Relaxed structures from a DFT study of an adlayer of SiCl on Si-terminated NiSi2(111)

They can include metastable forms and reference structures, such as a clean host or a free molecule. Learned potentials proposed many of the starting structures, and made any amorphous part.

A slab (Cl8Ni36Si80), relaxed in rev-vdW-DF2 with the first 54 atoms held:
124
Lattice="11.5344 0 0 -5.7672 9.9891 0 0 0 30" pbc="T T F"
Si 0 2.22 6
Si 3.845 2.22 6
Si 7.69 2.22 6
Si -1.922 5.55 6
Si 1.922 5.55 6
Si 5.767 5.55 6
Si -3.845 8.879 6
Si 0 8.879 6
Si 3.845 8.879 6
Ni 1.922 1.11 6.785
Ni 5.767 1.11 6.785
Ni 9.612 1.11 6.785
Ni 0 4.44 6.785
Ni 3.845 4.44 6.785
Ni 7.69 4.44 6.785
Ni -1.922 7.769 6.785
Ni 1.922 7.769 6.785
Ni 5.767 7.769 6.785
Si 0 0 7.57
Si 3.845 0 7.57
Si 7.69 0 7.57
Si -1.922 3.33 7.57
Si 1.922 3.33 7.57
Si 5.767 3.33 7.57
Si -3.845 6.659 7.57
Si 0 6.659 7.57
Si 3.845 6.659 7.57
Si 1.922 1.11 9.139
Si 5.767 1.11 9.139
Si 9.612 1.11 9.139
Si 0 4.44 9.139
Si 3.845 4.44 9.139
Si 7.69 4.44 9.139
Si -1.922 7.769 9.139
Si 1.922 7.769 9.139
Si 5.767 7.769 9.139
Ni 0 0 9.924
Ni 3.845 0 9.924
Ni 7.69 0 9.924
Ni -1.922 3.33 9.924
Ni 1.922 3.33 9.924
Ni 5.767 3.33 9.924
Ni -3.845 6.659 9.924
Ni 0 6.659 9.924
Ni 3.845 6.659 9.924
Si 0 2.22 10.709
Si 3.845 2.22 10.709
Si 7.69 2.22 10.709
Si -1.922 5.55 10.709
Si 1.922 5.55 10.709
Si 5.767 5.55 10.709
Si -3.845 8.879 10.709
Si 0 8.879 10.709
Si 3.845 8.879 10.709
Si -1.898 3.312 12.274
Si 1.951 3.286 12.282
Si 5.788 3.314 12.291
Si 0.055 6.633 12.277
Si 3.883 6.629 12.264
Si -3.815 6.673 12.271
Si -5.761 9.977 12.267
Si -1.888 9.972 12.27
Si 1.969 9.981 12.274
Ni -1.893 5.54 13.023
Ni 1.977 5.499 13.048
Ni 3.871 8.829 13.045
Ni 0.062 8.865 13.031
Ni 0.005 2.193 13.052
Ni 3.874 2.166 13.083
Ni 7.719 2.218 13.086
Ni 5.82 5.56 13.056
Ni -3.836 8.911 13.074
Si 0.039 4.416 13.802
Si 3.9 4.403 13.831
Si -1.893 7.771 13.759
Si 9.637 1.047 13.862
Si 1.902 1.142 13.909
Si 5.819 1.085 13.869
Si 7.739 4.435 13.892
Si 1.966 7.706 13.857
Si 5.795 7.777 13.888
Si 2.045 5.459 15.448
Si -1.855 5.551 15.361
Si 5.871 5.572 15.376
Si 3.88 8.698 15.441
Si 0.084 8.816 15.37
Si -3.802 8.951 15.411
Si 3.876 2.144 15.465
Si -0.085 2.244 15.471
Si 7.768 2.238 15.458
Ni -1.887 7.792 16.023
Ni 9.579 0.941 16.146
Ni 4.002 4.347 16.105
Ni 0.039 4.437 16.063
Ni 5.822 1.034 16.194
Ni 1.904 7.634 16.168
Ni 5.871 7.791 16.233
Ni 1.884 1.2 16.255
Ni 7.772 4.503 16.255
Si 11.487 0.058 16.939
Si -0.047 6.657 16.886
Si 1.965 9.755 16.905
Si -1.829 9.914 16.933
Si 5.835 3.199 16.968
Si 1.978 3.435 16.989
Si -3.608 6.72 17.062
Si -1.784 4.04 17.5
Si 4.698 6.158 17.504
Si 9.128 1.89 18.18
Si 2.56 6.804 18.184
Si 6.651 4.956 18.309
Si 2.123 0.271 18.362
Si 6.801 1.373 18.357
Si 6.673 8.258 18.378
Si 1.573 4.767 18.931
Si -0.649 5.56 18.889
Cl 2.405 8.059 19.861
Cl 10.001 1.341 20.001
Cl 5.869 0.934 20.139
Cl 2.17 1.178 20.199
Cl 7.327 4.475 20.203
Cl 5.878 7.853 20.238
Cl -1.322 6.71 20.495
Cl 2.535 4.443 20.755

A slab (Cl8Ni36Si80), relaxed in rev-vdW-DF2 with the first 54 atoms held:
124
Lattice="11.5344 0 0 -5.7672 9.9891 0 0 0 30" pbc="T T F"
Si 0 2.22 6
Si 3.845 2.22 6
Si 7.69 2.22 6
Si -1.922 5.55 6
Si 1.922 5.55 6
Si 5.767 5.55 6
Si -3.845 8.879 6
Si 0 8.879 6
Si 3.845 8.879 6
Ni 1.922 1.11 6.785
Ni 5.767 1.11 6.785
Ni 9.612 1.11 6.785
Ni 0 4.44 6.785
Ni 3.845 4.44 6.785
Ni 7.69 4.44 6.785
Ni -1.922 7.769 6.785
Ni 1.922 7.769 6.785
Ni 5.767 7.769 6.785
Si 0 0 7.57
Si 3.845 0 7.57
Si 7.69 0 7.57
Si -1.922 3.33 7.57
Si 1.922 3.33 7.57
Si 5.767 3.33 7.57
Si -3.845 6.659 7.57
Si 0 6.659 7.57
Si 3.845 6.659 7.57
Si 1.922 1.11 9.139
Si 5.767 1.11 9.139
Si 9.612 1.11 9.139
Si 0 4.44 9.139
Si 3.845 4.44 9.139
Si 7.69 4.44 9.139
Si -1.922 7.769 9.139
Si 1.922 7.769 9.139
Si 5.767 7.769 9.139
Ni 0 0 9.924
Ni 3.845 0 9.924
Ni 7.69 0 9.924
Ni -1.922 3.33 9.924
Ni 1.922 3.33 9.924
Ni 5.767 3.33 9.924
Ni -3.845 6.659 9.924
Ni 0 6.659 9.924
Ni 3.845 6.659 9.924
Si 0 2.22 10.709
Si 3.845 2.22 10.709
Si 7.69 2.22 10.709
Si -1.922 5.55 10.709
Si 1.922 5.55 10.709
Si 5.767 5.55 10.709
Si -3.845 8.879 10.709
Si 0 8.879 10.709
Si 3.845 8.879 10.709
Si -1.883 3.319 12.275
Si 1.944 3.303 12.284
Si 5.8 3.315 12.27
Si 0.029 6.65 12.262
Si 3.852 6.641 12.261
Si -3.829 6.66 12.266
Si -5.759 9.983 12.283
Si -1.919 9.984 12.284
Si 1.941 9.973 12.265
Ni 5.775 5.548 13.028
Ni -1.897 5.564 13.021
Ni 0.023 2.209 13.12
Ni 3.886 2.219 13.077
Ni 7.732 2.198 13.068
Ni 1.941 5.523 13.084
Ni -3.856 8.87 13.114
Ni 0.01 8.872 13.076
Ni 3.846 8.85 13.056
Si -0.001 4.429 13.849
Si 7.715 4.44 13.787
Si 1.925 7.742 13.838
Si 1.958 1.116 13.876
Si 5.804 1.106 13.858
Si 9.651 1.075 13.864
Si 3.874 4.431 13.864
Si 5.759 7.744 13.87
Si -1.926 7.769 13.853
Si -1.903 5.554 15.347
Si 3.959 2.231 15.432
Si 7.811 2.193 15.396
Si 1.925 5.466 15.409
Si 5.817 5.516 15.354
Si 3.83 8.8 15.39
Si -0.002 8.865 15.404
Si 0.036 2.189 15.501
Si -3.893 8.86 15.452
Ni 7.746 4.423 16.087
Ni 9.657 1.004 16.232
Ni 2.038 1.106 16.226
Ni 5.869 1.111 16.228
Ni -0.025 4.438 16.213
Ni 3.893 4.439 16.237
Ni 1.881 7.697 16.195
Ni 5.732 7.706 16.25
Ni -1.965 7.768 16.22
Si 3.986 0.044 16.959
Si 2.006 3.276 16.972
Si 5.964 3.336 17.021
Si -1.923 3.391 16.977
Si 7.736 6.527 17.042
Si 3.79 6.634 17.001
Si -0.105 6.665 16.954
Si 1.975 9.847 16.975
Si 5.758 9.921 16.971
Si 1.81 0.21 18.387
Si 6.648 1.464 18.402
Si 8.992 1.639 18.387
Si 0.822 4.715 18.383
Si 4.727 4.762 18.396
Si 1.84 6.838 18.402
Si 5.844 6.834 18.409
Si -2.625 8.26 18.388
Cl -0.182 4.297 20.139
Cl 5.706 1.021 20.179
Cl 9.822 1.026 20.174
Cl 1.911 1.232 20.174
Cl 3.842 4.286 20.201
Cl -1.778 7.696 20.18
Cl 5.742 7.804 20.23
Cl 1.885 7.89 20.171

A slab (Cl8Ni36Si80), relaxed in rev-vdW-DF2 with the first 54 atoms held:
124
Lattice="11.5344 0 0 -5.7672 9.9891 0 0 0 30" pbc="T T F"
Si 0 2.22 6
Si 3.845 2.22 6
Si 7.69 2.22 6
Si -1.922 5.55 6
Si 1.922 5.55 6
Si 5.767 5.55 6
Si -3.845 8.879 6
Si 0 8.879 6
Si 3.845 8.879 6
Ni 1.922 1.11 6.785
Ni 5.767 1.11 6.785
Ni 9.612 1.11 6.785
Ni 0 4.44 6.785
Ni 3.845 4.44 6.785
Ni 7.69 4.44 6.785
Ni -1.922 7.769 6.785
Ni 1.922 7.769 6.785
Ni 5.767 7.769 6.785
Si 0 0 7.57
Si 3.845 0 7.57
Si 7.69 0 7.57
Si -1.922 3.33 7.57
Si 1.922 3.33 7.57
Si 5.767 3.33 7.57
Si -3.845 6.659 7.57
Si 0 6.659 7.57
Si 3.845 6.659 7.57
Si 1.922 1.11 9.139
Si 5.767 1.11 9.139
Si 9.612 1.11 9.139
Si 0 4.44 9.139
Si 3.845 4.44 9.139
Si 7.69 4.44 9.139
Si -1.922 7.769 9.139
Si 1.922 7.769 9.139
Si 5.767 7.769 9.139
Ni 0 0 9.924
Ni 3.845 0 9.924
Ni 7.69 0 9.924
Ni -1.922 3.33 9.924
Ni 1.922 3.33 9.924
Ni 5.767 3.33 9.924
Ni -3.845 6.659 9.924
Ni 0 6.659 9.924
Ni 3.845 6.659 9.924
Si 0 2.22 10.709
Si 3.845 2.22 10.709
Si 7.69 2.22 10.709
Si -1.922 5.55 10.709
Si 1.922 5.55 10.709
Si 5.767 5.55 10.709
Si -3.845 8.879 10.709
Si 0 8.879 10.709
Si 3.845 8.879 10.709
Si -1.89 3.324 12.295
Si 1.937 3.292 12.284
Si 5.805 3.312 12.269
Si 0.041 6.641 12.28
Si 3.874 6.627 12.261
Si -3.8 6.674 12.27
Si -1.886 9.986 12.264
Si 1.951 9.985 12.275
Si 5.767 9.968 12.277
Ni 1.968 5.508 13.045
Ni 5.829 5.538 13.013
Ni 3.832 8.826 13.028
Ni 0.006 2.177 13.073
Ni 3.887 2.2 13.059
Ni 7.721 2.224 13.093
Ni -1.895 5.568 13.079
Ni -3.805 8.909 13.062
Ni 0.035 8.872 13.055
Si 0.036 4.411 13.824
Si 3.899 4.43 13.804
Si 5.788 7.772 13.778
Si 9.63 1.039 13.879
Si 1.93 1.138 13.878
Si 5.82 1.093 13.867
Si 7.751 4.437 13.912
Si 1.932 7.708 13.882
Si -1.89 7.784 13.864
Si 5.864 5.535 15.317
Si 3.903 2.225 15.403
Si 2.018 5.475 15.441
Si 3.832 8.659 15.427
Si 0.044 8.834 15.405
Si -3.81 8.939 15.39
Si -0.067 2.176 15.516
Si 7.782 2.243 15.471
Si -1.867 5.58 15.453
Ni 5.864 7.761 16.044
Ni 0.035 4.4 16.078
Ni 4.01 4.404 16.079
Ni 9.566 0.902 16.168
Ni 5.812 1.073 16.187
Ni 1.979 1.17 16.206
Ni 1.837 7.634 16.212
Ni -1.882 7.806 16.212
Ni 7.782 4.499 16.304
Si 3.907 0.061 16.919
Si 2.016 3.385 16.888
Si 1.935 9.764 16.941
Si 5.692 9.898 16.913
Si 5.823 3.246 16.975
Si -3.848 6.736 16.981
Si -0.054 6.559 17.083
Si -1.755 3.904 17.506
Si 4.742 6.31 17.454
Si 9.057 1.794 18.22
Si 2.579 6.768 18.179
Si 1.726 0.253 18.335
Si 6.586 5.013 18.333
Si 6.717 1.412 18.362
Si -2.723 8.298 18.375
Si 1.809 4.625 18.86
Si -0.477 5.112 19.067
Cl 2.429 7.942 19.918
Cl 9.831 1.205 20.062
Cl 5.775 1.043 20.152
Cl 1.792 1.198 20.155
Cl -1.868 8.034 20.216
Cl 7.247 4.689 20.256
Cl 3.014 4.264 20.527
Cl -0.876 5.088 21.13

A slab (Cl9Ni36Si81), relaxed in rev-vdW-DF2 with the first 54 atoms held:
126
Lattice="11.5344 0 0 -5.7672 9.9891 0 0 0 30" pbc="T T F"
Si 0 2.22 6
Si 3.845 2.22 6
Si 7.69 2.22 6
Si -1.922 5.55 6
Si 1.922 5.55 6
Si 5.767 5.55 6
Si -3.845 8.879 6
Si 0 8.879 6
Si 3.845 8.879 6
Ni 1.922 1.11 6.785
Ni 5.767 1.11 6.785
Ni 9.612 1.11 6.785
Ni 0 4.44 6.785
Ni 3.845 4.44 6.785
Ni 7.69 4.44 6.785
Ni -1.922 7.769 6.785
Ni 1.922 7.769 6.785
Ni 5.767 7.769 6.785
Si 0 0 7.57
Si 3.845 0 7.57
Si 7.69 0 7.57
Si -1.922 3.33 7.57
Si 1.922 3.33 7.57
Si 5.767 3.33 7.57
Si -3.845 6.659 7.57
Si 0 6.659 7.57
Si 3.845 6.659 7.57
Si 1.922 1.11 9.139
Si 5.767 1.11 9.139
Si 9.612 1.11 9.139
Si 0 4.44 9.139
Si 3.845 4.44 9.139
Si 7.69 4.44 9.139
Si -1.922 7.769 9.139
Si 1.922 7.769 9.139
Si 5.767 7.769 9.139
Ni 0 0 9.924
Ni 3.845 0 9.924
Ni 7.69 0 9.924
Ni -1.922 3.33 9.924
Ni 1.922 3.33 9.924
Ni 5.767 3.33 9.924
Ni -3.845 6.659 9.924
Ni 0 6.659 9.924
Ni 3.845 6.659 9.924
Si 0 2.22 10.709
Si 3.845 2.22 10.709
Si 7.69 2.22 10.709
Si -1.922 5.55 10.709
Si 1.922 5.55 10.709
Si 5.767 5.55 10.709
Si -3.845 8.879 10.709
Si 0 8.879 10.709
Si 3.845 8.879 10.709
Si 3.909 0.006 12.275
Si 1.927 3.313 12.28
Si 5.805 3.313 12.258
Si 9.617 3.315 12.266
Si 0.025 6.645 12.277
Si 3.854 6.636 12.277
Si -3.821 6.655 12.266
Si -5.746 9.974 12.279
Si 1.962 9.973 12.278
Ni 5.787 5.521 13.036
Ni -3.779 8.89 13.042
Ni -0.023 2.202 13.06
Ni 3.886 2.245 13.055
Ni 7.715 2.209 13.108
Ni -1.918 5.535 13.053
Ni 1.933 5.526 13.114
Ni 3.87 8.844 13.071
Ni 0.058 8.858 13.104
Si 1.946 1.135 13.783
Si -0.011 4.407 13.847
Si -1.88 7.757 13.839
Si 5.824 7.756 13.765
Si 5.788 1.109 13.865
Si 9.618 1.059 13.874
Si 3.873 4.442 13.909
Si 7.697 4.426 13.857
Si 1.981 7.739 13.945
Si -0.063 2.168 15.414
Si 7.73 2.197 15.447
Si 3.91 2.273 15.412
Si 1.891 5.473 15.448
Si 5.768 5.538 15.38
Si -1.972 5.551 15.385
Si -3.742 8.96 15.375
Si 3.946 8.784 15.45
Si 0.07 8.881 15.453
Ni 5.949 7.75 16.03
Ni 1.955 1.176 16.068
Ni 9.621 0.973 16.246
Ni 5.799 1.102 16.224
Ni -0.093 4.388 16.212
Ni 7.66 4.416 16.224
Ni -1.844 7.764 16.2
Ni 3.842 4.482 16.352
Ni 2.053 7.633 16.405
Si 1.874 3.24 16.915
Si -3.753 6.689 16.899
Si -5.648 9.964 16.917
Si 3.838 0.117 16.974
Si 9.57 3.31 16.955
Si -0.023 6.642 16.957
Si 1.932 9.847 16.976
Si 5.741 3.381 17.118
Si 4.129 6.724 17.117
Si 6.534 1.494 18.395
Si 8.885 1.615 18.394
Si 0.475 4.692 18.39
Si 6.924 5.072 18.447
Si -2.603 8.357 18.361
Si 3.044 4.683 18.485
Si 1.906 6.786 18.525
Si -4.83 8.976 18.886
Si 5.526 6.93 19.04
Cl -1.702 7.631 20.075
Cl 5.689 0.904 20.178
Cl 9.622 0.922 20.185
Cl 3.531 3.671 20.211
Cl -0.21 4.092 20.233
Cl 7.898 4.431 20.161
Cl 1.726 7.76 20.318
Cl 1.251 0.054 20.66
Cl 4.951 6.702 21.044

A slab (Cl9Ni36Si81), relaxed in rev-vdW-DF2 with the first 54 atoms held:
126
Lattice="11.5344 0 0 -5.7672 9.9891 0 0 0 30" pbc="T T F"
Si 0 2.22 6
Si 3.845 2.22 6
Si 7.69 2.22 6
Si -1.922 5.55 6
Si 1.922 5.55 6
Si 5.767 5.55 6
Si -3.845 8.879 6
Si 0 8.879 6
Si 3.845 8.879 6
Ni 1.922 1.11 6.785
Ni 5.767 1.11 6.785
Ni 9.612 1.11 6.785
Ni 0 4.44 6.785
Ni 3.845 4.44 6.785
Ni 7.69 4.44 6.785
Ni -1.922 7.769 6.785
Ni 1.922 7.769 6.785
Ni 5.767 7.769 6.785
Si 0 0 7.57
Si 3.845 0 7.57
Si 7.69 0 7.57
Si -1.922 3.33 7.57
Si 1.922 3.33 7.57
Si 5.767 3.33 7.57
Si -3.845 6.659 7.57
Si 0 6.659 7.57
Si 3.845 6.659 7.57
Si 1.922 1.11 9.139
Si 5.767 1.11 9.139
Si 9.612 1.11 9.139
Si 0 4.44 9.139
Si 3.845 4.44 9.139
Si 7.69 4.44 9.139
Si -1.922 7.769 9.139
Si 1.922 7.769 9.139
Si 5.767 7.769 9.139
Ni 0 0 9.924
Ni 3.845 0 9.924
Ni 7.69 0 9.924
Ni -1.922 3.33 9.924
Ni 1.922 3.33 9.924
Ni 5.767 3.33 9.924
Ni -3.845 6.659 9.924
Ni 0 6.659 9.924
Ni 3.845 6.659 9.924
Si 0 2.22 10.709
Si 3.845 2.22 10.709
Si 7.69 2.22 10.709
Si -1.922 5.55 10.709
Si 1.922 5.55 10.709
Si 5.767 5.55 10.709
Si -3.845 8.879 10.709
Si 0 8.879 10.709
Si 3.845 8.879 10.709
Si 3.859 0.004 12.267
Si -1.881 3.317 12.281
Si 1.95 3.308 12.287
Si 5.833 3.32 12.267
Si 0.039 6.642 12.274
Si 3.87 6.629 12.272
Si -3.807 6.665 12.272
Si -5.76 9.976 12.287
Si 1.94 9.95 12.272
Ni 3.922 2.23 13.048
Ni -1.883 5.55 13.041
Ni 5.814 5.549 13.02
Ni 3.853 8.838 13.037
Ni 0.014 2.206 13.099
Ni 7.754 2.169 13.065
Ni 1.964 5.515 13.085
Ni -3.834 8.885 13.081
Ni -0.024 8.862 13.062
Si 1.972 1.132 13.812
Si 5.824 1.083 13.847
Si 7.719 4.421 13.779
Si 1.924 7.742 13.836
Si 9.676 1.022 13.898
Si 0.04 4.432 13.873
Si 3.911 4.448 13.894
Si -1.938 7.744 13.885
Si 5.775 7.746 13.871
Si 7.86 2.133 15.396
Si 4.006 2.224 15.396
Si -1.898 5.54 15.401
Si 5.835 5.54 15.389
Si 3.857 8.713 15.437
Si -0.079 8.847 15.405
Si -3.86 8.911 15.44
Si 0.064 2.206 15.504
Si 2.03 5.497 15.473
Ni 7.774 4.355 16.04
Ni 2.063 1.169 16.079
Ni 1.788 7.73 16.121
Ni 9.738 0.956 16.245
Ni 5.909 1.056 16.193
Ni 0.027 4.428 16.199
Ni 3.982 4.356 16.22
Ni 5.805 7.72 16.185
Ni -2.029 7.713 16.255
Si 3.945 0.086 16.921
Si 5.945 3.309 16.936
Si -0.091 6.645 16.924
Si 2.018 9.828 16.936
Si 2.045 3.304 16.984
Si -1.881 3.36 16.973
Si 7.654 6.514 17.04
Si -5.587 9.965 16.967
Si 4.535 7.178 18.048
Si 2.201 6.989 18.252
Si 6.656 1.522 18.366
Si 9.008 1.588 18.368
Si 4.779 4.837 18.405
Si 0.976 4.923 18.363
Si -2.583 8.447 18.389
Si -4.597 9.518 19.062
Si 6.879 5.742 19.161
Si 5.814 7.687 19.976
Cl 1.72 7.959 20.043
Cl 5.714 1.066 20.131
Cl 3.841 4.164 20.144
Cl 0.065 4.42 20.14
Cl -1.688 7.744 20.114
Cl 9.79 1.025 20.193
Cl 1.795 1.089 20.282
Cl 8.06 4.467 20.308
Cl 5.054 7.741 21.892

A slab (Cl9Ni36Si81), relaxed in rev-vdW-DF2 with the first 54 atoms held:
126
Lattice="11.5344 0 0 -5.7672 9.9891 0 0 0 30" pbc="T T F"
Si 0 2.22 6
Si 3.845 2.22 6
Si 7.69 2.22 6
Si -1.922 5.55 6
Si 1.922 5.55 6
Si 5.767 5.55 6
Si -3.845 8.879 6
Si 0 8.879 6
Si 3.845 8.879 6
Ni 1.922 1.11 6.785
Ni 5.767 1.11 6.785
Ni 9.612 1.11 6.785
Ni 0 4.44 6.785
Ni 3.845 4.44 6.785
Ni 7.69 4.44 6.785
Ni -1.922 7.769 6.785
Ni 1.922 7.769 6.785
Ni 5.767 7.769 6.785
Si 0 0 7.57
Si 3.845 0 7.57
Si 7.69 0 7.57
Si -1.922 3.33 7.57
Si 1.922 3.33 7.57
Si 5.767 3.33 7.57
Si -3.845 6.659 7.57
Si 0 6.659 7.57
Si 3.845 6.659 7.57
Si 1.922 1.11 9.139
Si 5.767 1.11 9.139
Si 9.612 1.11 9.139
Si 0 4.44 9.139
Si 3.845 4.44 9.139
Si 7.69 4.44 9.139
Si -1.922 7.769 9.139
Si 1.922 7.769 9.139
Si 5.767 7.769 9.139
Ni 0 0 9.924
Ni 3.845 0 9.924
Ni 7.69 0 9.924
Ni -1.922 3.33 9.924
Ni 1.922 3.33 9.924
Ni 5.767 3.33 9.924
Ni -3.845 6.659 9.924
Ni 0 6.659 9.924
Ni 3.845 6.659 9.924
Si 0 2.22 10.709
Si 3.845 2.22 10.709
Si 7.69 2.22 10.709
Si -1.922 5.55 10.709
Si 1.922 5.55 10.709
Si 5.767 5.55 10.709
Si -3.845 8.879 10.709
Si 0 8.879 10.709
Si 3.845 8.879 10.709
Si -1.912 3.323 12.27
Si 1.938 3.315 12.281
Si 5.807 3.314 12.257
Si 0.022 6.648 12.278
Si 3.859 6.642 12.275
Si -3.822 6.656 12.263
Si -5.735 9.976 12.274
Si -1.859 9.987 12.286
Si 1.959 9.971 12.284
Ni 5.787 5.524 13.033
Ni -3.789 8.877 13.048
Ni -0.013 2.201 13.051
Ni 3.896 2.243 13.051
Ni 7.719 2.211 13.096
Ni -1.921 5.545 13.055
Ni 1.932 5.53 13.081
Ni 0.062 8.852 13.121
Ni 3.886 8.86 13.061
Si 1.954 1.129 13.77
Si -0.008 4.414 13.837
Si 5.818 7.749 13.789
Si 5.792 1.103 13.869
Si 9.623 1.071 13.886
Si 3.867 4.448 13.896
Si 7.702 4.431 13.868
Si 1.999 7.741 13.913
Si -1.883 7.759 13.851
Si -0.045 2.184 15.398
Si 7.709 2.195 15.437
Si 3.901 2.27 15.416
Si -1.958 5.526 15.397
Si 1.893 5.483 15.43
Si 5.789 5.551 15.372
Si 3.968 8.825 15.439
Si -3.75 8.952 15.387
Si 0.079 8.798 15.483
Ni 1.963 1.179 16.041
Ni 5.925 7.746 16.064
Ni 5.795 1.055 16.208
Ni -0.061 4.386 16.153
Ni 7.677 4.405 16.237
Ni -1.852 7.744 16.204
Ni 9.622 1.028 16.252
Ni 3.881 4.486 16.278
Ni 2.1 7.676 16.286
Si 0.118 0.022 16.93
Si 3.834 0.101 16.948
Si -3.756 6.682 16.911
Si 1.939 9.844 16.944
Si 1.828 3.246 16.994
Si 9.586 3.335 17.028
Si -0.023 6.56 16.971
Si 5.741 3.39 17.112
Si 4.077 6.708 17.15
Si 6.47 1.493 18.386
Si 8.818 1.544 18.403
Si 2.976 4.742 18.388
Si 1.754 6.774 18.431
Si -2.606 8.361 18.366
Si 6.911 5.075 18.464
Si -0.03 3.164 18.562
Si -4.838 8.992 18.879
Si 5.52 6.94 19.067
Cl 3.686 3.866 20.112
Cl 7.95 4.437 20.142
Cl -0.005 4.558 20.142
Cl -1.705 7.691 20.093
Cl 5.592 0.924 20.157
Cl 9.508 0.868 20.224
Cl 1.801 7.873 20.166
Cl 1.232 0.116 20.625
Cl 4.999 6.804 21.091

A slab (Cl9Ni36Si81), relaxed in rev-vdW-DF2 with the first 54 atoms held:
126
Lattice="11.5344 0 0 -5.7672 9.9891 0 0 0 30" pbc="T T F"
Si 0 2.22 6
Si 3.845 2.22 6
Si 7.69 2.22 6
Si -1.922 5.55 6
Si 1.922 5.55 6
Si 5.767 5.55 6
Si -3.845 8.879 6
Si 0 8.879 6
Si 3.845 8.879 6
Ni 1.922 1.11 6.785
Ni 5.767 1.11 6.785
Ni 9.612 1.11 6.785
Ni 0 4.44 6.785
Ni 3.845 4.44 6.785
Ni 7.69 4.44 6.785
Ni -1.922 7.769 6.785
Ni 1.922 7.769 6.785
Ni 5.767 7.769 6.785
Si 0 0 7.57
Si 3.845 0 7.57
Si 7.69 0 7.57
Si -1.922 3.33 7.57
Si 1.922 3.33 7.57
Si 5.767 3.33 7.57
Si -3.845 6.659 7.57
Si 0 6.659 7.57
Si 3.845 6.659 7.57
Si 1.922 1.11 9.139
Si 5.767 1.11 9.139
Si 9.612 1.11 9.139
Si 0 4.44 9.139
Si 3.845 4.44 9.139
Si 7.69 4.44 9.139
Si -1.922 7.769 9.139
Si 1.922 7.769 9.139
Si 5.767 7.769 9.139
Ni 0 0 9.924
Ni 3.845 0 9.924
Ni 7.69 0 9.924
Ni -1.922 3.33 9.924
Ni 1.922 3.33 9.924
Ni 5.767 3.33 9.924
Ni -3.845 6.659 9.924
Ni 0 6.659 9.924
Ni 3.845 6.659 9.924
Si 0 2.22 10.709
Si 3.845 2.22 10.709
Si 7.69 2.22 10.709
Si -1.922 5.55 10.709
Si 1.922 5.55 10.709
Si 5.767 5.55 10.709
Si -3.845 8.879 10.709
Si 0 8.879 10.709
Si 3.845 8.879 10.709
Si 3.857 0.004 12.267
Si -1.883 3.317 12.28
Si 1.948 3.309 12.287
Si 5.831 3.321 12.267
Si 0.038 6.642 12.273
Si 3.868 6.63 12.272
Si -3.808 6.665 12.271
Si 1.939 9.951 12.271
Si 5.772 9.976 12.287
Ni 3.921 2.231 13.048
Ni 5.812 5.55 13.02
Ni -1.886 5.551 13.041
Ni 3.851 8.838 13.038
Ni 0.011 2.207 13.098
Ni 7.752 2.17 13.065
Ni 1.961 5.516 13.086
Ni -3.836 8.885 13.082
Ni -0.025 8.863 13.063
Si 1.97 1.132 13.809
Si 5.822 1.085 13.848
Si 7.717 4.421 13.779
Si 1.923 7.743 13.838
Si 9.674 1.024 13.896
Si 0.038 4.432 13.872
Si 3.908 4.449 13.893
Si -1.94 7.744 13.885
Si 5.772 7.747 13.872
Si 7.857 2.134 15.395
Si 4.003 2.225 15.396
Si -1.9 5.54 15.4
Si 5.832 5.541 15.389
Si 3.855 8.715 15.437
Si -0.082 8.848 15.406
Si -3.863 8.911 15.441
Si 0.06 2.206 15.502
Si 2.027 5.498 15.473
Ni 7.771 4.355 16.04
Ni 2.059 1.168 16.077
Ni 1.784 7.731 16.124
Ni 9.734 0.957 16.242
Ni 5.906 1.058 16.194
Ni 0.024 4.427 16.2
Ni 3.978 4.358 16.22
Ni 5.801 7.721 16.187
Ni -2.033 7.713 16.256
Si 3.943 0.088 16.918
Si 5.942 3.312 16.937
Si -0.094 6.644 16.926
Si 2.014 9.83 16.937
Si 2.042 3.301 16.983
Si -1.883 3.36 16.972
Si 7.652 6.513 17.038
Si -5.591 9.966 16.964
Si 4.527 7.18 18.046
Si 2.195 6.985 18.256
Si 6.655 1.528 18.367
Si 9.008 1.585 18.367
Si 4.776 4.841 18.405
Si 0.973 4.919 18.361
Si -2.58 8.447 18.388
Si -4.596 9.514 19.057
Si 6.878 5.745 19.158
Si 5.81 7.688 19.973
Cl 5.72 1.061 20.133
Cl 3.845 4.162 20.145
Cl 0.068 4.415 20.141
Cl -1.68 7.745 20.111
Cl 1.728 7.951 20.052
Cl 9.792 1.016 20.189
Cl 1.794 1.087 20.277
Cl 8.062 4.471 20.302
Cl 5.073 7.736 21.897
